Relaxed structures: Al0.625Ga0.375N/In0.3125Al0.6875N on GaN(0001)

Each layer is strained to the substrate's lattice, and an alloy is one quasirandom cell.

A superlattice of the two layers (Al31Ga8In9N48), relaxed in r2SCAN:
96
Lattice="6.364 0 0 -3.182 5.5114 0 0 0 30.8947" pbc="T T T"
N 1.613 0.94 0.612
N 3.184 3.652 0.629
N 0.008 3.672 0.66
N 4.774 0.927 0.82
Al -1.588 4.603 1.19
Al 1.599 4.58 1.247
Al 0.025 1.842 1.254
Al 3.175 1.841 1.28
N 0.02 1.799 3.136
N -1.589 4.644 3.085
N 1.6 4.625 3.121
N 3.175 1.801 3.153
Al 1.595 0.92 3.739
Al 4.781 0.922 3.709
Ga 0.001 3.678 3.717
Ga 3.192 3.68 3.73
N 1.594 0.954 5.631
N 4.778 0.958 5.614
N 0.001 3.64 5.651
N 3.189 3.641 5.661
Al 0.002 1.834 6.219
Al 3.188 1.832 6.219
Ga 1.593 4.6 6.245
Ga -1.585 4.597 6.257
N 0.001 1.879 8.105
N 3.185 1.876 8.105
N -1.587 4.554 8.202
N 1.591 4.554 8.194
Ga 1.592 0.931 8.742
Ga 4.776 0.928 8.742
Al 3.182 3.667 8.749
Al 0.003 3.666 8.759
N 3.18 3.667 10.638
N 1.589 0.925 10.683
N 4.774 0.923 10.683
N 0.001 3.665 10.654
Al -0.002 1.831 11.246
Al 3.182 1.837 11.224
Al -1.597 4.592 11.208
Al 1.596 4.594 11.219
N -0.005 1.784 13.132
N 3.181 1.796 13.096
N -1.604 4.638 13.088
N 1.599 4.64 13.105
Al 1.604 0.924 13.706
Al 4.753 0.931 13.725
Ga -0.008 3.676 13.67
Ga 3.185 3.658 13.707
N 1.711 0.98 15.585
N 4.643 0.997 15.623
N 3.191 3.531 15.632
N -0.019 3.677 15.559
Al 3.158 1.841 16.323
In 0.013 1.833 16.431
In 1.596 4.585 16.413
In -1.603 4.602 16.458
N 3.041 1.915 18.279
N 1.591 4.438 18.544
N 0.123 1.911 18.591
N -1.6 4.58 18.621
Al 1.629 0.926 19.098
In 4.712 0.93 19.12
Al 3.166 3.638 19.124
Al 0.008 3.689 19.167
N 1.756 0.849 20.982
N 0.013 3.813 21.043
N 3.185 3.648 21.066
N 4.653 0.841 21.225
In 0.05 1.828 21.722
Al 3.177 1.829 21.725
Al -1.578 4.597 21.651
Al 1.594 4.573 21.72
N 3.158 1.835 23.608
N -1.607 4.599 23.575
N 1.593 4.579 23.628
N -0.004 1.819 23.839
Al 4.728 0.911 24.242
Al -0.017 3.692 24.203
Al 3.183 3.657 24.196
Al 1.613 0.904 24.253
N -0.031 3.719 26.027
N 1.724 0.963 26.118
N 4.622 0.984 26.138
N 3.193 3.535 26.077
Al 3.156 1.854 26.828
In 0.005 1.85 26.864
In 1.597 4.574 26.913
In -1.614 4.593 26.982
N 3.038 1.933 28.782
N 0.121 1.928 29.018
N 1.584 4.455 29.05
N -1.595 4.6 29.144
Al 1.604 0.961 29.596
In 4.729 0.959 29.599
Al 3.164 3.652 29.615
Al 0.008 3.672 29.664

A superlattice of the two layers (Al31Ga10In7N48), relaxed in r2SCAN:
96
Lattice="6.364 0 0 -3.182 5.5114 0 0 0 30.8947" pbc="T T T"
N -1.594 4.65 0.541
N 3.165 1.8 0.61
N 1.59 4.625 0.582
N 0.003 1.797 0.814
Al 4.752 0.91 1.246
Ga -0.008 3.701 1.249
Ga 3.186 3.681 1.212
Al 1.604 0.912 1.273
N 1.604 0.944 3.172
N 4.758 0.947 3.157
N 3.185 3.638 3.168
N -0.004 3.652 3.192
Al -0.003 1.831 3.739
Al 3.183 1.834 3.769
Ga -1.594 4.593 3.805
Ga 1.593 4.595 3.794
N 0 1.877 5.647
N 3.184 1.881 5.663
N -1.593 4.553 5.76
N 1.595 4.553 5.752
Ga 1.589 0.933 6.305
Ga 4.777 0.93 6.305
Al 0.002 3.663 6.313
Al 3.182 3.666 6.324
N 0.004 3.664 8.217
N 3.183 3.665 8.224
N 1.593 0.926 8.259
N 4.777 0.924 8.258
Al 0.002 1.836 8.821
Al 3.186 1.834 8.821
Al -1.587 4.591 8.79
Al 1.593 4.592 8.799
N 0.002 1.794 10.713
N 3.189 1.792 10.714
N -1.585 4.635 10.677
N 1.593 4.637 10.692
Al 1.594 0.917 11.306
Al 4.779 0.922 11.326
Ga 0 3.673 11.303
Ga 3.192 3.675 11.295
N 1.595 0.949 13.208
N 4.782 0.96 13.25
N -0.003 3.637 13.247
N 3.198 3.639 13.232
Al 0.027 1.84 13.839
Al 3.168 1.844 13.819
Ga 1.602 4.574 13.835
Ga -1.59 4.597 13.866
N 0.133 1.907 15.74
N 3.062 1.916 15.7
N 1.606 4.443 15.771
N -1.594 4.586 15.839
Al 1.617 0.924 16.371
In 4.763 0.918 16.404
Al 0.016 3.68 16.388
Al 3.176 3.657 16.413
N 1.729 0.846 18.265
N 0.011 3.81 18.289
N 3.182 3.663 18.358
N 4.654 0.841 18.511
Al -1.578 4.597 18.939
In 0.041 1.84 19.027
Al 3.166 1.828 18.998
Al 1.586 4.573 19.008
N 3.154 1.83 20.899
N -1.603 4.595 20.877
N 1.584 4.575 20.928
N -0.007 1.817 21.146
Al 4.725 0.909 21.549
Al -0.019 3.687 21.523
Al 3.179 3.653 21.492
Al 1.611 0.903 21.562
N 1.718 0.964 23.439
N 3.19 3.531 23.381
N -0.029 3.708 23.355
N 4.627 0.984 23.457
Al 3.157 1.854 24.148
In 0.005 1.847 24.22
In 1.602 4.572 24.236
In -1.62 4.586 24.297
N 3.045 1.938 26.113
N 0.123 1.927 26.403
N 1.595 4.452 26.378
N -1.601 4.593 26.463
Al 1.627 0.947 26.931
In 4.716 0.948 26.955
Al 0.01 3.699 27.002
Al 3.166 3.651 26.976
N 1.755 0.869 28.829
N 3.188 3.66 28.932
N 0.015 3.824 28.886
N 4.656 0.86 29.07
Al -1.572 4.615 29.502
In 0.051 1.847 29.587
Al 3.178 1.837 29.597
Al 1.592 4.59 29.568
